Relaxed structures from a DFT study of cyclo[CH(SiH3)CHCHCHCH] adsorbed on Sc/Si-terminated ScSi(010) (axes c < a < b)

They can include metastable forms and reference structures, such as a clean host or a free molecule. Learned potentials proposed many of the starting structures, and made any amorphous part.

A slab (C5H8Sc32Si33), relaxed in rev-vdW-DF2 with the first 32 atoms held:
78
Lattice="10.8048 0 0 -0.896 10.7675 0 0 0 25" pbc="T T F"
Sc 0.619 0.673 6
Sc 6.022 0.673 6
Sc 3.096 3.365 6
Sc 8.499 3.365 6
Sc 0.171 6.057 6
Sc 5.574 6.057 6
Sc 2.648 8.749 6
Sc 8.051 8.749 6
Si 3.321 0.673 6.562
Si 8.723 0.673 6.562
Si 0.395 3.365 6.562
Si 5.798 3.365 6.562
Si 2.873 6.057 6.562
Si 8.275 6.057 6.562
Si -0.053 8.749 6.562
Si 5.35 8.749 6.562
Si 4.559 2.019 8.182
Si 9.961 2.019 8.182
Si 1.634 4.711 8.182
Si 7.036 4.711 8.182
Si 4.111 7.403 8.182
Si 9.514 7.403 8.182
Si 1.186 10.095 8.182
Si 6.588 10.095 8.182
Sc 1.858 2.019 8.744
Sc 7.26 2.019 8.744
Sc 4.335 4.711 8.744
Sc 9.738 4.711 8.744
Sc 1.41 7.403 8.744
Sc 6.812 7.403 8.744
Sc 3.887 10.095 8.744
Sc 9.289 10.095 8.744
Sc 4.565 2.022 10.939
Sc 9.966 2.013 10.93
Sc 1.639 4.717 10.949
Sc 7.046 4.701 10.935
Sc 4.107 7.405 10.941
Sc 9.51 7.395 10.939
Sc 1.179 10.1 10.928
Sc 6.582 10.087 10.949
Si 1.868 2.029 11.495
Si 7.259 2.009 11.504
Si 4.338 4.704 11.494
Si 9.745 4.712 11.505
Si 1.4 7.406 11.509
Si 6.818 7.398 11.494
Si 3.882 10.103 11.508
Si 9.279 10.082 11.495
Si 8.529 3.335 13.107
Si 5.584 6.046 13.066
Si 2.623 8.772 13.131
Si 0.619 0.673 13.152
Si 6.022 0.676 13.169
Si 3.11 3.37 13.155
Si 0.166 6.055 13.17
Si 8.046 8.733 13.155
Sc 3.313 0.685 13.581
Sc 8.73 0.653 13.584
Sc 0.415 3.358 13.584
Sc -0.067 8.754 13.581
Sc 5.826 3.399 13.668
Sc 8.241 6.023 13.669
Sc 2.946 6.122 13.672
Sc 5.291 8.668 13.672
H 3.155 5.964 15.645
H 5.473 8.466 15.644
Si 4.333 7.197 15.768
H 6.952 2.921 15.963
H 8.788 4.891 15.958
C 6.716 3.986 16.073
C 7.71 5.052 16.072
C 5.491 4.528 16.389
C 7.084 6.236 16.385
H 4.561 3.982 16.541
H 7.564 7.203 16.536
C 5.639 5.987 16.626
H 3.614 7.863 16.915
H 5.386 6.225 17.682

A slab (C5H8Sc32Si33), relaxed in rev-vdW-DF2 with the first 32 atoms held:
78
Lattice="10.8048 0 0 -0.896 10.7675 0 0 0 25" pbc="T T F"
Sc 0.619 0.673 6
Sc 6.022 0.673 6
Sc 3.096 3.365 6
Sc 8.499 3.365 6
Sc 0.171 6.057 6
Sc 5.574 6.057 6
Sc 2.648 8.749 6
Sc 8.051 8.749 6
Si 3.321 0.673 6.562
Si 8.723 0.673 6.562
Si 0.395 3.365 6.562
Si 5.798 3.365 6.562
Si 2.873 6.057 6.562
Si 8.275 6.057 6.562
Si -0.053 8.749 6.562
Si 5.35 8.749 6.562
Si 4.559 2.019 8.182
Si 9.961 2.019 8.182
Si 1.634 4.711 8.182
Si 7.036 4.711 8.182
Si 4.111 7.403 8.182
Si 9.514 7.403 8.182
Si 1.186 10.095 8.182
Si 6.588 10.095 8.182
Sc 1.858 2.019 8.744
Sc 7.26 2.019 8.744
Sc 4.335 4.711 8.744
Sc 9.738 4.711 8.744
Sc 1.41 7.403 8.744
Sc 6.812 7.403 8.744
Sc 3.887 10.095 8.744
Sc 9.289 10.095 8.744
Sc 4.554 2.012 10.949
Sc 9.952 2.028 10.935
Sc 1.628 4.707 10.939
Sc 7.032 4.715 10.93
Sc 4.118 7.397 10.928
Sc 9.52 7.409 10.949
Sc 1.19 10.091 10.94
Sc 6.593 10.101 10.939
Si 1.855 2.025 11.494
Si 7.253 2.017 11.505
Si 4.325 4.7 11.495
Si 9.739 4.719 11.505
Si 1.415 7.394 11.508
Si 6.823 7.414 11.495
Si 3.897 10.091 11.508
Si 9.284 10.098 11.494
Si 0.61 0.682 13.066
Si 8.469 3.393 13.108
Si 2.675 8.725 13.131
Si 6.027 0.673 13.169
Si 3.083 3.359 13.155
Si 0.172 6.052 13.17
Si 5.575 6.056 13.152
Si 8.057 8.763 13.155
Sc 5.779 3.371 13.584
Sc 2.881 6.044 13.581
Sc 8.268 6.076 13.584
Sc 5.364 8.742 13.581
Sc 3.248 0.608 13.671
Sc 8.757 0.705 13.669
Sc 0.367 3.329 13.669
Sc 0.008 8.828 13.672
H 3.042 0.766 15.645
H -0.165 9.023 15.646
Si 0.971 10.296 15.768
H 8.204 1.805 15.964
H 10.025 3.789 15.961
C 9.284 1.653 16.075
C 10.269 2.726 16.073
C 9.92 0.473 16.39
C 0.695 2.194 16.387
H 1.621 2.747 16.538
H 8.552 10.271 16.543
C 0.559 0.734 16.628
H 1.694 9.631 16.913
H 0.817 0.499 17.683

A slab (C5H8Sc32Si33), relaxed in rev-vdW-DF2 with the first 32 atoms held:
78
Lattice="10.8048 0 0 -0.896 10.7675 0 0 0 25" pbc="T T F"
Sc 0.619 0.673 6
Sc 6.022 0.673 6
Sc 3.096 3.365 6
Sc 8.499 3.365 6
Sc 0.171 6.057 6
Sc 5.574 6.057 6
Sc 2.648 8.749 6
Sc 8.051 8.749 6
Si 3.321 0.673 6.562
Si 8.723 0.673 6.562
Si 0.395 3.365 6.562
Si 5.798 3.365 6.562
Si 2.873 6.057 6.562
Si 8.275 6.057 6.562
Si -0.053 8.749 6.562
Si 5.35 8.749 6.562
Si 4.559 2.019 8.182
Si 9.961 2.019 8.182
Si 1.634 4.711 8.182
Si 7.036 4.711 8.182
Si 4.111 7.403 8.182
Si 9.514 7.403 8.182
Si 1.186 10.095 8.182
Si 6.588 10.095 8.182
Sc 1.858 2.019 8.744
Sc 7.26 2.019 8.744
Sc 4.335 4.711 8.744
Sc 9.738 4.711 8.744
Sc 1.41 7.403 8.744
Sc 6.812 7.403 8.744
Sc 3.887 10.095 8.744
Sc 9.289 10.095 8.744
Sc 4.574 2.01 10.937
Sc 9.961 2.031 10.92
Sc 1.623 4.731 10.929
Sc 7.023 4.681 10.935
Sc 4.088 7.397 10.941
Sc 1.198 10.102 10.937
Sc 6.597 10.088 10.942
Sc 9.516 7.405 10.951
Si 1.861 2.033 11.456
Si 7.274 1.999 11.519
Si 4.329 4.707 11.483
Si 9.731 4.715 11.514
Si 1.393 7.422 11.538
Si 6.795 7.382 11.476
Si 3.894 10.09 11.528
Si 9.304 10.103 11.489
Si 8.064 8.723 13.034
Si 0.641 0.726 13.069
Si 3.094 3.362 13.142
Si 6.031 0.679 13.169
Si 8.506 3.336 13.168
Si 5.534 6.031 13.151
Si 0.163 6.067 13.16
Si 2.621 8.753 13.182
Sc 3.302 0.683 13.582
Sc 0.405 3.367 13.566
Sc 5.793 3.369 13.588
Sc 2.867 6.042 13.583
Sc 8.241 6.082 13.64
Sc 5.389 8.738 13.633
Sc 8.776 0.59 13.665
Sc -0.163 8.821 13.838
H 6.254 9.18 15.361
H 7.816 6.225 15.539
Si 7.128 7.75 15.588
C 9.175 9.956 15.746
H 9.476 0.107 15.918
H 1.284 0.143 16.028
C -0.212 10.005 15.99
C 9.954 7.827 16.346
C 8.672 8.635 16.318
C 0.234 8.693 16.325
H 1.276 8.415 16.493
H 9.997 6.774 16.616
H 6.251 7.306 16.738
H 8.374 8.815 17.385

A slab (C5H8Sc32Si33), relaxed in rev-vdW-DF2 with the first 32 atoms held:
78
Lattice="10.8048 0 0 -0.896 10.7675 0 0 0 25" pbc="T T F"
Sc 0.619 0.673 6
Sc 6.022 0.673 6
Sc 3.096 3.365 6
Sc 8.499 3.365 6
Sc 0.171 6.057 6
Sc 5.574 6.057 6
Sc 2.648 8.749 6
Sc 8.051 8.749 6
Si 3.321 0.673 6.562
Si 8.723 0.673 6.562
Si 0.395 3.365 6.562
Si 5.798 3.365 6.562
Si 2.873 6.057 6.562
Si 8.275 6.057 6.562
Si -0.053 8.749 6.562
Si 5.35 8.749 6.562
Si 4.559 2.019 8.182
Si 9.961 2.019 8.182
Si 1.634 4.711 8.182
Si 7.036 4.711 8.182
Si 4.111 7.403 8.182
Si 9.514 7.403 8.182
Si 1.186 10.095 8.182
Si 6.588 10.095 8.182
Sc 1.858 2.019 8.744
Sc 7.26 2.019 8.744
Sc 4.335 4.711 8.744
Sc 9.738 4.711 8.744
Sc 1.41 7.403 8.744
Sc 6.812 7.403 8.744
Sc 3.887 10.095 8.744
Sc 9.289 10.095 8.744
Sc 4.558 2.016 10.938
Sc 9.951 2.029 10.934
Sc 1.631 4.709 10.938
Sc 7.029 4.713 10.935
Sc 4.114 7.395 10.935
Sc 9.531 7.417 10.941
Sc 1.197 10.085 10.934
Sc 6.602 10.113 10.94
Si 1.853 2.013 11.466
Si 7.248 2.033 11.515
Si 4.331 4.706 11.49
Si 9.736 4.72 11.509
Si 1.426 7.391 11.516
Si 6.824 7.415 11.494
Si 3.896 10.094 11.509
Si 9.297 10.102 11.484
Si 0.622 0.676 13.145
Si 3.076 3.342 13.095
Si 5.563 6.044 13.094
Si 6.016 0.697 13.17
Si 8.484 3.374 13.151
Si 0.196 6.053 13.17
Si 2.659 8.735 13.151
Si 8.091 8.792 13.159
Sc 3.307 0.671 13.565
Sc 8.732 0.682 13.58
Sc 0.395 3.351 13.565
Sc 8.253 6.09 13.621
Sc 5.384 8.729 13.621
Sc -0.044 8.758 13.58
Sc 5.762 3.423 13.692
Sc 2.934 6.025 13.693
H 7.968 6.192 15.551
Si 6.706 7.289 15.635
H 5.506 8.451 15.551
H 4.437 2.826 16.075
C 4.587 3.908 16.126
H 2.455 4.643 16.073
C 3.52 4.887 16.125
C 5.788 4.556 16.328
C 4.061 6.139 16.326
H 6.753 4.079 16.504
C 5.538 6.017 16.538
H 3.503 7.06 16.502
H 7.423 8.069 16.712
H 5.766 6.266 17.601

A slab (C5H8Sc32Si33), relaxed in rev-vdW-DF2 with the first 32 atoms held:
78
Lattice="10.8048 0 0 -0.896 10.7675 0 0 0 25" pbc="T T F"
Sc 0.619 0.673 6
Sc 6.022 0.673 6
Sc 3.096 3.365 6
Sc 8.499 3.365 6
Sc 0.171 6.057 6
Sc 5.574 6.057 6
Sc 2.648 8.749 6
Sc 8.051 8.749 6
Si 3.321 0.673 6.562
Si 8.723 0.673 6.562
Si 0.395 3.365 6.562
Si 5.798 3.365 6.562
Si 2.873 6.057 6.562
Si 8.275 6.057 6.562
Si -0.053 8.749 6.562
Si 5.35 8.749 6.562
Si 4.559 2.019 8.182
Si 9.961 2.019 8.182
Si 1.634 4.711 8.182
Si 7.036 4.711 8.182
Si 4.111 7.403 8.182
Si 9.514 7.403 8.182
Si 1.186 10.095 8.182
Si 6.588 10.095 8.182
Sc 1.858 2.019 8.744
Sc 7.26 2.019 8.744
Sc 4.335 4.711 8.744
Sc 9.738 4.711 8.744
Sc 1.41 7.403 8.744
Sc 6.812 7.403 8.744
Sc 3.887 10.095 8.744
Sc 9.289 10.095 8.744
Sc 4.564 2.029 10.942
Sc 9.966 2.014 10.925
Sc 7.055 4.699 10.934
Sc 4.1 7.416 10.927
Sc 1.176 10.098 10.929
Sc 6.58 10.089 10.939
Sc 1.64 4.722 10.955
Sc 9.51 7.389 10.953
Si 1.867 2.033 11.502
Si 7.258 2.009 11.492
Si 4.333 4.706 11.486
Si 9.751 4.716 11.526
Si 1.393 7.399 11.521
Si 6.827 7.407 11.505
Si 3.876 10.112 11.507
Si 9.275 10.075 11.494
Si 5.568 6.073 13.017
Si 8.528 3.309 13.083
Si 2.622 8.763 13.132
Si 0.618 0.668 13.154
Si 6.018 0.696 13.162
Si 3.12 3.373 13.155
Si 0.17 6.054 13.189
Si 8.047 8.725 13.159
Sc 8.722 0.64 13.58
Sc 3.316 0.689 13.59
Sc 0.408 3.356 13.595
Sc 5.293 8.692 13.646
Sc -0.076 8.755 13.593
Sc 5.861 3.469 13.679
Sc 2.978 6.104 13.709
Sc 8.148 5.937 13.881
H 3.759 5.602 15.49
H 5.509 8.475 15.578
C 6.8 4.709 15.738
Si 4.728 6.966 15.71
H 8.824 3.749 16.028
H 6.202 3.802 15.974
C 8.222 4.653 16.015
C 6.308 6.04 16.326
C 8.677 5.955 16.331
C 7.596 6.841 16.328
H 9.722 6.223 16.498
H 7.646 7.895 16.59
H 4.002 7.408 16.96
H 6.054 5.848 17.403
